Relaxed structures from a DFT study of one He atom in amorphous Ta2O5

They can include metastable forms, forms that only their symmetry keeps from distorting, and reference structures, such as a clean host or a free molecule. Many lattices were held, and may come from another functional. Learned potentials proposed many of the starting structures, and made any amorphous part.

A cell of the film with one added He (1 He, 75 O and 30 Ta atoms), relaxed in r2SCAN+rVV10:
106
Lattice="11.3872 -0.148 0.0195 -0.149 11.5945 -0.032 0.0188 -0.0316 11.5878" pbc="T T T"
O 10.635 3.269 0.082
O 8.235 4.261 0.066
Ta 2.929 8.587 0.128
O 1.115 0.97 0.164
O 10.378 6.225 0.275
O 7.47 10.563 0.383
Ta 6.42 4.984 0.478
O 4.797 8.751 0.466
O 2.502 10.365 0.52
O 1.049 8.028 0.737
O 9.683 8.7 1.118
Ta 9.798 4.771 1.175
O 1.692 3.45 1.337
O 8.728 2.304 1.606
O 6.305 3.463 1.617
O 5.436 6.15 1.564
O 3.645 1.032 1.744
Ta 8.299 9.75 1.818
O 7.027 8.355 1.967
O 3.131 7.987 2.157
Ta 5.166 7.959 2.252
O 9.763 11.068 2.398
O 10.963 4.203 2.572
O 8.593 5.377 2.57
Ta 1.192 7.805 2.794
O 0.699 9.718 2.754
Ta 7.309 2.468 2.946
O 6.632 0.792 3.009
Ta 1.418 4.149 3.035
O 1.838 5.925 3.071
O 10.814 6.946 3.072
O 1.276 0.845 3.187
O 5.006 9.768 3.157
O 3.166 3.264 3.516
Ta 11.184 10.995 3.549
Ta 3.039 1.437 3.554
O 7.714 10.285 3.618
O 5.451 7.286 4.064
O 8.747 2.342 4.23
Ta 6.034 10.825 4.242
O 6.236 3.416 4.271
Ta 9.397 6.212 4.25
O 4.58 0.559 4.352
O 8.248 7.741 4.505
O 0.713 3.193 4.588
O 1.539 8.152 4.629
O 9.925 4.559 5.115
O 11.049 9.836 5.129
O 10.629 0.6 5.214
Ta 10.333 2.693 5.202
O 7.624 5.568 5.22
O 2.7 1.411 5.518
Ta 6.643 7.321 5.517
O 10.519 6.996 5.645
O 6.184 9.3 5.579
Ta 6.273 4.246 5.953
O 6.001 0.011 6.184
He 3.689 7.804 6.179
Ta 0.478 8.298 6.217
Ta 4.395 1.201 6.333
O 5.516 5.907 6.405
O 4.963 2.956 6.664
Ta 10.138 10.767 6.673
O 8.317 10.649 6.791
O 10.086 2.67 7.032
O 7.606 3.606 7.076
O 1.804 9.706 7.124
O 1.334 6.985 7.245
O 7.202 8.037 7.387
O 10.551 9.064 7.379
Ta 6.545 9.992 7.497
O 4.698 9.668 7.835
O 3.777 0.424 7.864
Ta 9.175 4.077 8.098
O 10.987 -0.024 8.237
O 10.929 4.888 8.245
O 2.984 5.399 8.444
Ta 2.96 10.231 8.426
O 8.287 5.76 8.566
O 6.759 0.038 8.657
Ta 1.077 5.916 8.807
O 5.511 6.917 9.08
Ta 7.508 7.329 9.378
O 8.92 3.002 9.525
O 6.887 9.369 9.482
O 0.486 2.141 9.582
Ta 4.247 5.792 9.749
O 1.994 11.424 9.687
O 0.483 7.343 9.801
O 2.897 8.928 9.808
Ta 0.215 0.255 10.05
O 9.187 7.978 10.012
O 1.413 4.739 10.345
Ta 6.431 11.171 10.426
O 11.187 9.852 10.611
O 5.268 4.447 10.678
O 4.605 11.417 10.697
O 3.055 2.324 10.801
O 9.907 0.614 10.922
O 7.226 1.303 10.974
O 7.139 6.516 11.045
O 3.305 6.652 11.043
Ta 1.267 3.03 11.064
Ta 10.722 8.094 11.149
Ta 8.916 2.146 11.296
Ta 3.089 0.548 11.587

A cell of the film with one added He (1 He, 75 O and 30 Ta atoms), relaxed in r2SCAN+rVV10:
106
Lattice="11.3872 -0.148 0.0195 -0.149 11.5945 -0.032 0.0188 -0.0316 11.5878" pbc="T T T"
O 10.622 3.287 0.08
O 8.214 4.29 0.065
Ta 2.911 8.602 0.144
O 1.102 0.977 0.169
O 10.354 6.234 0.31
O 7.477 10.574 0.386
Ta 6.403 5.006 0.49
O 4.781 8.776 0.477
O 2.48 10.379 0.53
O 1.034 8.032 0.748
O 9.678 8.71 1.142
Ta 9.775 4.768 1.195
O 1.67 3.427 1.356
O 8.733 2.365 1.606
O 6.289 3.483 1.626
O 5.429 6.181 1.581
O 3.643 1.039 1.744
Ta 8.3 9.771 1.832
O 7.018 8.383 1.981
O 3.117 8.019 2.178
Ta 5.157 7.99 2.261
O 9.771 11.086 2.405
O 10.94 4.192 2.592
O 8.574 5.365 2.599
Ta 1.175 7.8 2.806
O 0.689 9.712 2.78
Ta 7.311 2.494 2.946
O 6.671 0.802 2.977
Ta 1.397 4.146 3.044
O 1.827 5.92 3.042
O 10.796 6.94 3.096
O 1.284 0.845 3.196
O 5.017 9.818 3.158
O 3.153 3.277 3.536
Ta 3.051 1.452 3.554
O 7.729 10.302 3.638
Ta 11.187 11.006 3.565
O 5.418 7.327 4.075
O 8.751 2.346 4.227
Ta 6.05 10.866 4.243
O 4.644 0.665 4.343
O 6.243 3.433 4.283
Ta 9.377 6.219 4.274
O 8.227 7.749 4.505
O 0.705 3.207 4.616
O 1.514 8.108 4.65
He 2.827 10.238 4.687
O 10.621 0.605 5.223
Ta 10.321 2.699 5.216
O 9.897 4.565 5.153
O 7.6 5.59 5.247
O 11.059 9.845 5.15
O 2.691 1.363 5.514
Ta 6.618 7.347 5.524
O 6.184 9.328 5.579
O 10.491 7.003 5.673
Ta 6.239 4.274 5.96
O 5.985 0.021 6.198
Ta 0.462 8.296 6.238
Ta 4.386 1.217 6.34
O 5.472 5.939 6.394
O 4.921 2.984 6.66
Ta 10.13 10.772 6.686
O 8.306 10.663 6.805
O 10.046 2.661 7.043
O 7.562 3.632 7.097
O 1.786 9.704 7.141
O 1.327 6.989 7.268
O 7.183 8.053 7.392
O 10.531 9.069 7.394
Ta 6.531 10.008 7.502
O 4.682 9.664 7.829
O 3.77 0.427 7.87
Ta 9.152 4.091 8.092
O 10.982 -0.016 8.246
O 10.917 4.882 8.248
Ta 2.951 10.234 8.432
O 2.966 5.397 8.464
O 8.281 5.781 8.571
O 6.743 0.05 8.67
Ta 1.057 5.914 8.823
O 5.497 6.92 9.08
Ta 7.491 7.343 9.384
O 8.899 3.025 9.527
O 6.87 9.38 9.49
O 0.479 2.148 9.589
O 1.984 11.432 9.694
Ta 4.23 5.805 9.762
O 0.454 7.341 9.816
O 2.883 8.939 9.821
O 9.166 7.989 10.035
Ta 0.203 0.26 10.061
O 1.4 4.751 10.369
Ta 6.422 11.178 10.438
O 11.169 9.858 10.625
O 5.248 4.462 10.695
O 4.596 11.421 10.707
O 3.042 2.334 10.81
O 9.893 0.635 10.923
O 7.215 1.314 10.99
Ta 1.25 3.036 11.073
O 7.111 6.538 11.05
O 3.296 6.669 11.06
Ta 10.704 8.096 11.166
Ta 8.901 2.167 11.291
Ta 3.078 0.558 11.588

A cell of the film with one added He (1 He, 75 O and 30 Ta atoms), relaxed in r2SCAN+rVV10:
106
Lattice="11.1904 -0.1699 0.1447 -0.1699 11.0845 -0.0022 0.1446 -0.0031 11.2043" pbc="T T T"
O 7.992 1.131 0.297
O 1.656 4.672 0.541
Ta 5.528 8.949 0.552
O 9.151 8.605 0.85
Ta 0.658 6.264 0.853
O 2.694 7.302 1.056
O 5.721 1.483 1.227
O 0.44 8.214 1.32
O 4.015 9.98 1.261
O 6.815 10.169 1.304
Ta 2.301 9.152 1.486
O 3.512 2.643 1.584
O 10.164 5.568 1.597
Ta 4.507 6.124 1.575
O 0.811 10.471 2.009
O 9.1 10.782 1.975
O 5.176 7.853 2.116
O 5.896 5.178 2.349
Ta 10.259 9.181 2.298
Ta 7.612 0.871 2.386
O 7.496 2.811 2.525
Ta 4.542 1.669 2.868
O 3.335 5.507 2.931
O 0.891 6.155 2.882
O 0.482 1.549 3.143
O 6.099 0.504 3.448
O 10.141 3.544 3.377
O 9.71 7.676 3.411
O 2.353 9.251 3.442
Ta 10.177 5.455 3.548
O 8.237 5.355 3.597
O 3.092 0.795 3.697
Ta 6.826 4.14 3.716
Ta 1.354 0.013 3.908
O 8.787 1.06 3.947
O 5.064 3.075 3.885
O 10.627 9.764 4.244
Ta 2.196 5.786 4.431
Ta 10.29 2.017 4.463
O 4.601 9.614 4.816
O 0.371 4.979 4.876
O 7.871 9.236 5.024
O 7.579 3.107 5.206
O 3.861 6.846 5.193
O 1.511 7.434 5.156
Ta 2.997 8.691 5.341
O 0.532 1.074 5.449
O 9.819 6.306 5.387
Ta 9.447 8.261 5.386
O 2.717 4.312 5.489
O 6.125 5.086 5.581
O 1.737 10.233 5.743
Ta 6.168 9.856 5.897
O 7.18 0.471 6.139
O 10.098 2.992 6.075
O 5.915 7.956 6.226
Ta 10.468 4.803 6.701
Ta 5.202 6.304 6.719
O 10.664 8.88 6.733
O 9.712 0.12 6.868
Ta 0.163 10.857 6.926
Ta 7.179 3.602 6.959
O 8.453 7.595 7
O 3.321 8.653 7.229
O 4.794 10.824 7.16
O 3.095 2.159 7.337
O 5.626 2.496 7.254
O 8.695 4.798 7.341
Ta 2.58 3.978 7.422
O 0.734 4.13 7.529
O 3.602 5.645 7.513
O 11.134 6.368 7.723
Ta 8.112 0.457 7.835
O 7.1 9.665 7.767
O 8.138 2.352 8.058
O 6.05 4.839 8.087
Ta 4.569 1.216 8.189
O 0.568 0.987 8.387
O 5.9 7.124 8.548
O 0.935 9.669 8.534
Ta 7.759 7.992 8.676
Ta 0.132 7.785 8.885
O 3.104 0.094 9.036
Ta 3.062 9.184 9.049
O 6.394 0.792 9.21
O 2.816 3.959 9.317
O 9.586 8.387 9.3
O 2.075 7.636 9.387
O 8.76 10.937 9.421
O 7.921 6.294 9.792
Ta 6.236 5.574 9.9
Ta 1.217 0.303 10.057
O 4.599 2.218 10.137
O 4.601 9.084 10.083
O 7.243 9.037 10.39
He 10.135 3.365 10.494
O 6.903 3.794 10.48
O 11.184 6.473 10.516
Ta 6.494 1.992 10.715
O 1.825 1.862 10.881
O 2.038 9.849 10.882
O 10.656 10.707 11.019
Ta 3.058 3.374 11.093
O 4.532 4.881 11.211
O 5.727 6.986 11.168
Ta 8.678 10.228 11.198

A cell of the film with one added He (1 He, 75 O and 30 Ta atoms), relaxed in r2SCAN+rVV10:
106
Lattice="11.1904 -0.1699 0.1447 -0.1699 11.0845 -0.0022 0.1446 -0.0031 11.2043" pbc="T T T"
O 7.998 1.137 0.296
O 1.665 4.671 0.543
Ta 5.529 8.946 0.544
O 9.186 8.619 0.822
Ta 0.664 6.26 0.854
O 2.698 7.3 1.054
O 5.724 1.482 1.224
O 0.446 8.209 1.324
O 4.018 9.975 1.26
O 6.818 10.168 1.294
He 7.766 6.697 1.433
Ta 2.302 9.151 1.482
O 3.512 2.637 1.584
O 10.172 5.556 1.595
Ta 4.504 6.12 1.57
O 0.812 10.469 2.005
O 9.098 10.777 1.978
O 5.189 7.845 2.107
Ta 10.265 9.181 2.296
Ta 7.614 0.869 2.384
O 5.886 5.169 2.355
O 7.495 2.808 2.527
Ta 4.544 1.663 2.867
O 3.332 5.506 2.928
O 0.891 6.156 2.884
O 0.484 1.545 3.141
O 6.101 0.497 3.445
O 10.145 3.538 3.375
O 9.704 7.676 3.401
O 2.354 9.249 3.439
Ta 10.181 5.447 3.547
O 8.241 5.343 3.607
O 3.094 0.79 3.695
Ta 6.822 4.136 3.718
Ta 1.356 0.01 3.906
O 8.788 1.058 3.947
O 5.064 3.064 3.891
O 10.63 9.762 4.242
Ta 2.197 5.783 4.431
Ta 10.292 2.013 4.464
O 4.6 9.613 4.813
O 0.374 4.972 4.874
O 7.872 9.236 5.019
O 7.575 3.098 5.207
O 3.861 6.844 5.189
O 1.512 7.431 5.155
Ta 2.996 8.69 5.338
O 0.535 1.072 5.447
O 9.831 6.306 5.382
Ta 9.447 8.259 5.38
O 2.72 4.311 5.49
O 6.125 5.082 5.578
O 1.739 10.231 5.741
Ta 6.169 9.853 5.893
O 7.181 0.469 6.137
O 10.097 2.991 6.072
O 5.916 7.953 6.217
Ta 10.471 4.801 6.699
Ta 5.201 6.304 6.713
O 10.661 8.879 6.727
O 9.712 0.12 6.865
Ta 0.163 10.853 6.923
Ta 7.181 3.6 6.958
O 8.451 7.59 6.99
O 3.321 8.651 7.226
O 4.795 10.822 7.157
O 3.1 2.161 7.338
O 5.63 2.49 7.252
O 8.697 4.799 7.336
Ta 2.581 3.979 7.423
O 0.735 4.126 7.528
O 3.6 5.646 7.511
O 11.142 6.365 7.72
Ta 8.112 0.455 7.831
O 7.101 9.661 7.763
O 8.14 2.35 8.057
O 6.046 4.835 8.081
Ta 4.572 1.213 8.187
O 0.572 0.985 8.381
O 5.899 7.122 8.538
O 0.934 9.665 8.531
Ta 7.761 7.988 8.669
Ta 0.137 7.78 8.885
O 3.104 0.093 9.029
Ta 3.063 9.184 9.045
O 6.396 0.79 9.209
O 2.817 3.962 9.318
O 9.588 8.375 9.286
O 2.08 7.636 9.389
O 8.761 10.928 9.415
O 7.912 6.292 9.789
Ta 6.227 5.571 9.892
Ta 1.218 0.305 10.053
O 4.601 2.214 10.135
O 4.605 9.093 10.075
O 7.251 9.024 10.39
O 6.901 3.795 10.474
O 11.188 6.471 10.518
Ta 6.498 1.991 10.714
O 1.828 1.862 10.877
O 2.036 9.849 10.88
O 10.655 10.731 11.013
Ta 3.064 3.37 11.092
O 5.701 6.983 11.15
O 4.534 4.872 11.211
Ta 8.679 10.232 11.194

A cell of the film with one added He (1 He, 75 O and 30 Ta atoms), relaxed in r2SCAN+rVV10:
106
Lattice="11.1904 -0.1699 0.1447 -0.1699 11.0845 -0.0022 0.1446 -0.0031 11.2043" pbc="T T T"
O 7.993 1.129 0.299
O 1.653 4.666 0.539
Ta 5.517 8.957 0.541
Ta 0.661 6.263 0.848
O 9.149 8.6 0.848
O 2.675 7.291 1.035
O 5.721 1.478 1.221
O 4.004 10.004 1.236
O 0.437 8.212 1.322
O 6.811 10.163 1.305
Ta 2.304 9.147 1.478
O 3.513 2.642 1.578
O 10.165 5.572 1.596
Ta 4.496 6.122 1.569
O 0.818 10.463 2.003
O 9.098 10.777 1.975
O 5.106 7.874 2.097
Ta 10.258 9.176 2.296
Ta 7.612 0.869 2.383
O 5.896 5.207 2.364
O 7.487 2.81 2.519
Ta 4.542 1.665 2.861
O 3.329 5.499 2.924
O 0.895 6.158 2.88
O 0.489 1.539 3.133
O 6.1 0.506 3.447
O 10.17 3.539 3.362
O 9.697 7.678 3.412
O 2.365 9.245 3.434
Ta 10.185 5.451 3.546
O 8.255 5.317 3.599
O 3.097 0.79 3.693
Ta 6.818 4.134 3.714
He 6.8 7.361 3.769
Ta 1.359 0.006 3.902
O 8.791 1.067 3.941
O 5.057 3.075 3.878
O 10.637 9.759 4.242
Ta 2.199 5.785 4.429
Ta 10.3 2.017 4.453
O 4.613 9.616 4.817
O 0.378 4.979 4.875
O 7.891 9.265 5.053
O 7.562 3.1 5.207
O 3.869 6.847 5.185
O 1.517 7.434 5.154
Ta 3.006 8.691 5.331
O 0.539 1.075 5.442
O 9.825 6.306 5.383
Ta 9.454 8.265 5.389
O 2.723 4.312 5.487
O 6.128 5.092 5.583
O 1.744 10.231 5.737
Ta 6.172 9.866 5.91
O 10.095 2.995 6.061
O 7.178 0.485 6.15
O 5.918 7.964 6.237
Ta 10.469 4.804 6.696
Ta 5.206 6.309 6.723
O 10.672 8.882 6.735
O 9.719 0.125 6.868
Ta 0.17 10.861 6.922
Ta 7.176 3.604 6.959
O 8.459 7.594 7
O 3.326 8.652 7.22
O 4.795 10.823 7.169
O 3.095 2.158 7.337
O 5.622 2.501 7.261
O 8.695 4.799 7.333
Ta 2.582 3.978 7.418
O 0.736 4.129 7.521
O 3.604 5.646 7.51
O 11.13 6.367 7.722
Ta 8.121 0.464 7.838
O 7.11 9.671 7.773
O 8.138 2.358 8.063
O 6.053 4.844 8.09
Ta 4.569 1.219 8.194
O 0.572 0.986 8.387
O 0.94 9.672 8.528
O 5.904 7.127 8.555
Ta 7.764 7.995 8.675
Ta 0.134 7.788 8.879
O 3.106 0.094 9.039
Ta 3.061 9.184 9.036
O 6.397 0.794 9.21
O 2.816 3.96 9.314
O 9.588 8.394 9.301
O 2.077 7.633 9.367
O 8.765 10.943 9.425
O 7.931 6.295 9.788
Ta 6.246 5.577 9.903
Ta 1.217 0.298 10.057
O 4.602 2.219 10.134
O 4.6 9.077 10.072
O 7.242 9.042 10.386
O 6.905 3.797 10.484
O 11.19 6.479 10.513
Ta 6.498 1.992 10.714
O 1.827 1.857 10.878
O 2.031 9.836 10.873
O 10.657 10.703 11.02
Ta 3.056 3.372 11.089
O 4.531 4.884 11.207
O 5.745 6.986 11.177
Ta 8.678 10.224 11.198

A cell of the film with one added He (1 He, 75 O and 30 Ta atoms), relaxed in r2SCAN+rVV10:
106
Lattice="11.1904 -0.1699 0.1447 -0.1699 11.0845 -0.0022 0.1446 -0.0031 11.2043" pbc="T T T"
O 7.989 1.117 0.328
O 1.659 4.659 0.589
Ta 5.518 8.941 0.588
Ta 0.648 6.244 0.895
O 9.138 8.59 0.883
O 2.686 7.292 1.089
O 5.718 1.46 1.256
O 4.004 9.968 1.303
O 6.809 10.156 1.338
O 0.428 8.195 1.354
Ta 2.289 9.139 1.522
O 3.529 2.628 1.6
O 10.159 5.53 1.638
Ta 4.501 6.12 1.612
O 0.796 10.447 2.042
O 9.089 10.766 2.012
O 5.177 7.845 2.154
Ta 10.244 9.16 2.332
Ta 7.599 0.848 2.419
O 5.883 5.159 2.382
O 7.483 2.79 2.561
Ta 4.532 1.645 2.898
O 0.876 6.146 2.926
O 3.336 5.538 2.984
He 1.686 3.538 3.076
O 0.394 1.483 3.176
O 9.695 7.656 3.446
O 6.079 0.481 3.478
O 10.129 3.52 3.45
O 2.341 9.24 3.481
O 8.223 5.336 3.622
Ta 10.164 5.435 3.593
O 3.053 0.8 3.712
Ta 6.813 4.121 3.748
Ta 1.328 -0.01 3.944
O 5.052 3.052 3.917
O 8.746 1.029 3.996
O 10.612 9.739 4.282
Ta 10.248 1.982 4.528
Ta 2.18 5.789 4.476
O 0.356 4.982 4.928
O 4.586 9.611 4.856
O 7.857 9.222 5.062
O 7.579 3.1 5.244
O 3.845 6.845 5.241
O 1.494 7.432 5.202
O 9.79 6.289 5.425
Ta 9.431 8.246 5.422
Ta 2.986 8.686 5.383
O 0.528 1.068 5.487
O 2.707 4.316 5.533
O 6.11 5.072 5.617
O 1.72 10.223 5.782
Ta 6.156 9.848 5.937
O 10.092 2.979 6.134
O 7.166 0.463 6.177
O 5.901 7.948 6.263
Ta 10.456 4.792 6.747
Ta 5.193 6.295 6.758
O 10.636 8.882 6.771
O 9.702 0.135 6.89
Ta 7.168 3.594 6.997
O 8.44 7.582 7.04
Ta 0.149 10.849 6.966
O 4.783 10.814 7.2
O 5.616 2.484 7.286
O 3.307 8.65 7.27
O 3.085 2.155 7.379
O 8.679 4.79 7.385
Ta 2.57 3.975 7.46
O 0.726 4.129 7.577
O 3.594 5.641 7.556
O 11.119 6.366 7.761
O 7.094 9.656 7.802
Ta 8.103 0.448 7.87
O 8.121 2.343 8.1
O 6.038 4.827 8.126
Ta 4.56 1.208 8.225
O 0.554 0.979 8.427
O 5.891 7.114 8.584
O 0.92 9.659 8.571
Ta 7.748 7.982 8.715
Ta 0.121 7.773 8.931
O 3.091 0.087 9.072
Ta 3.049 9.177 9.09
O 6.385 0.779 9.245
O 9.574 8.375 9.344
O 2.809 3.96 9.354
O 2.063 7.628 9.429
O 8.759 10.923 9.45
O 7.909 6.285 9.833
Ta 6.225 5.563 9.938
Ta 1.208 0.297 10.094
O 4.591 9.079 10.12
O 4.596 2.211 10.164
O 7.232 9.033 10.423
O 6.894 3.785 10.52
O 11.176 6.452 10.557
Ta 6.492 1.979 10.749
O 1.818 1.856 10.916
O 2.029 9.841 10.92
Ta 3.06 3.366 11.123
O 10.648 10.695 11.056
O 4.526 4.876 11.246
O 5.716 6.98 11.202
Ta 8.673 10.216 11.229

A cell of the film with one added He (1 He, 75 O and 30 Ta atoms), relaxed in r2SCAN+rVV10:
106
Lattice="11.1904 -0.1699 0.1447 -0.1699 11.0845 -0.0022 0.1446 -0.0031 11.2043" pbc="T T T"
O 8.005 1.121 0.269
O 1.669 4.661 0.517
Ta 5.54 8.938 0.524
Ta 0.671 6.253 0.825
O 9.164 8.595 0.821
O 2.707 7.292 1.027
O 5.732 1.473 1.198
O 4.028 9.969 1.233
O 0.453 8.204 1.289
O 6.828 10.159 1.274
Ta 4.519 6.113 1.547
Ta 2.313 9.142 1.457
O 3.524 2.633 1.558
O 10.177 5.557 1.567
O 9.112 10.772 1.947
O 0.824 10.461 1.979
O 5.19 7.842 2.087
O 5.907 5.168 2.321
Ta 10.272 9.171 2.268
Ta 7.625 0.86 2.357
O 7.508 2.8 2.496
Ta 4.555 1.659 2.841
O 3.347 5.498 2.904
O 0.903 6.147 2.854
O 0.495 1.539 3.114
O 6.112 0.493 3.42
O 10.153 3.535 3.35
O 9.723 7.666 3.382
O 2.365 9.24 3.413
Ta 10.189 5.446 3.519
O 8.249 5.346 3.566
O 3.105 0.785 3.67
Ta 6.839 4.129 3.687
Ta 1.366 0.003 3.879
O 8.8 1.05 3.919
O 5.077 3.065 3.858
O 10.64 9.755 4.213
Ta 10.303 2.008 4.435
Ta 2.208 5.776 4.404
O 0.383 4.969 4.847
O 4.613 9.604 4.788
O 7.883 9.226 4.996
O 1.523 7.424 5.128
O 7.594 3.099 5.178
O 3.873 6.836 5.166
Ta 3.009 8.682 5.312
O 0.545 1.063 5.42
O 9.831 6.296 5.357
Ta 9.459 8.252 5.357
O 2.729 4.304 5.463
O 6.137 5.076 5.554
O 1.75 10.223 5.714
Ta 6.18 9.847 5.869
O 10.113 2.982 6.047
O 7.193 0.462 6.111
O 5.927 7.947 6.198
Ta 10.481 4.794 6.672
Ta 5.215 6.296 6.691
O 10.674 8.872 6.701
O 9.725 0.112 6.84
Ta 7.191 3.593 6.931
Ta 0.176 10.846 6.898
O 8.466 7.585 6.971
O 4.807 10.814 7.133
O 5.64 2.484 7.224
O 3.333 8.644 7.201
O 3.109 2.153 7.314
O 8.708 4.789 7.313
Ta 2.592 3.972 7.397
O 0.747 4.123 7.502
O 3.615 5.636 7.487
O 11.148 6.361 7.693
O 7.114 9.656 7.739
Ta 8.125 0.448 7.806
O 8.15 2.343 8.03
O 6.062 4.828 8.06
Ta 4.583 1.206 8.161
O 0.581 0.977 8.359
O 5.915 7.114 8.519
O 0.947 9.658 8.504
Ta 7.773 7.984 8.647
Ta 0.146 7.774 8.858
O 3.117 0.084 9.006
Ta 3.075 9.175 9.021
O 6.406 0.783 9.182
O 2.823 3.954 9.293
O 9.6 8.376 9.272
O 2.088 7.627 9.36
O 8.773 10.927 9.393
O 7.934 6.284 9.764
Ta 6.251 5.564 9.872
Ta 1.23 0.294 10.029
O 4.612 2.21 10.107
O 4.614 9.074 10.054
He 10.258 3.206 10.193
O 7.256 9.027 10.362
O 6.916 3.785 10.454
O 11.199 6.458 10.486
Ta 6.507 1.982 10.688
O 1.839 1.851 10.853
O 2.052 9.84 10.854
O 10.669 10.697 10.991
Ta 3.071 3.364 11.067
O 5.738 6.975 11.138
O 4.543 4.87 11.185
Ta 8.691 10.218 11.169
